Relaxed crystal structures

Cs3VO(CO3)(O2)2 (Cm), relaxed in r2SCAN+rVV10:
{"group": "Cm", "cell": {"a": 9.283, "b": 10.005, "c": 6.124, "beta": 123.16}, "sites": [["Cs", "2a", 0, 0, 0], ["Cs", "4b", 0.0333, 0.2804, 0.5516], ["V", "2a", 0.405, 0, 0.919], ["C", "2a", 0.7314, 0, 0.2479], ["O", "2a", 0.2995, 0, 0.6023], ["O", "2a", 0.6361, 0, 0.3404], ["O", "2a", 0.6452, 0, 0.9899], ["O", "2a", 0.8928, 0, 0.3851], ["O", "4b", 0.298, 0.1284, 0.0037], ["O", "4b", 0.4276, 0.1915, 0.9772]]}

Cs2C12(C2O4) (P-1), relaxed in r2SCAN+rVV10:
{"group": "P-1", "cell": {"a": 4.256, "b": 7.301, "c": 9.823, "alpha": 94.58, "beta": 81.1, "gamma": 90.08}, "sites": [["Cs", "2i", 0.6169, 0.4762, 0.1655], ["C", "2i", 0.0109, 0.1097, 0.0093], ["O", "2i", 0.1152, 0.1802, 0.1147], ["O", "2i", 0.9187, 0.2014, 0.9189], ["C", "2i", 0.3337, 0, 0.5], ["C", "2i", 0.3335, 0.3327, 0.4991], ["C", "2i", 0.3328, 0.6674, 0.501], ["C", "2i", 0.1666, 0.1661, 0.4993], ["C", "2i", 0.1666, 0.5, 0.5001], ["C", "2i", 0.1661, 0.8339, 0.5007]]}

V3O7 (P21/m), relaxed in r2SCAN+rVV10:
{"group": "P2_1/m", "cell": {"a": 8.292, "b": 3.608, "c": 8.942, "beta": 113.71}, "sites": [["V", "2e", 0.0395, 0.25, 0.2975], ["V", "2e", 0.166, 0.25, 0.023], ["V", "2e", 0.2853, 0.25, 0.735], ["O", "2e", 0.1506, 0.25, 0.4953], ["O", "2e", 0.2309, 0.25, 0.2262], ["O", "2e", 0.3366, 0.25, 0.9694], ["O", "2e", 0.4762, 0.25, 0.7417], ["O", "2e", 0.791, 0.25, 0.2746], ["O", "2e", 0.9073, 0.25, 0.0228], ["O", "2e", 0.0062, 0.25, 0.758]]}

V2O5 (P21/m), relaxed in r2SCAN+rVV10:
{"group": "P2_1/m", "cell": {"a": 11.069, "b": 3.577, "c": 6.027, "beta": 125.46}, "sites": [["V", "2e", 0.0532, 0.25, 0.8684], ["V", "2e", 0.3616, 0.25, 0.8451], ["O", "2e", 0.9308, 0.25, 0.5546], ["O", "2e", 0.2871, 0.25, 0.5298], ["O", "2e", 0.9367, 0.25, 0.0236], ["O", "2e", 0.5797, 0.25, 0.0455], ["O", "2e", 0.2287, 0.25, 0.9188]]}

V2O5 (C2/m), relaxed in r2SCAN:
{"group": "C2/m", "cell": {"a": 11.592, "b": 3.574, "c": 9.069, "beta": 95.71}, "sites": [["V", "4i", 0.1197, 0, 0.1883], ["V", "4i", 0.4093, 0, 0.1878], ["O", "4i", 0.2594, 0, 0.1237], ["O", "4i", 0.5794, 0, 0.1408], ["O", "4i", 0.9424, 0, 0.1405], ["O", "4i", 0.1413, 0, 0.3605], ["O", "4i", 0.4146, 0, 0.3599]]}
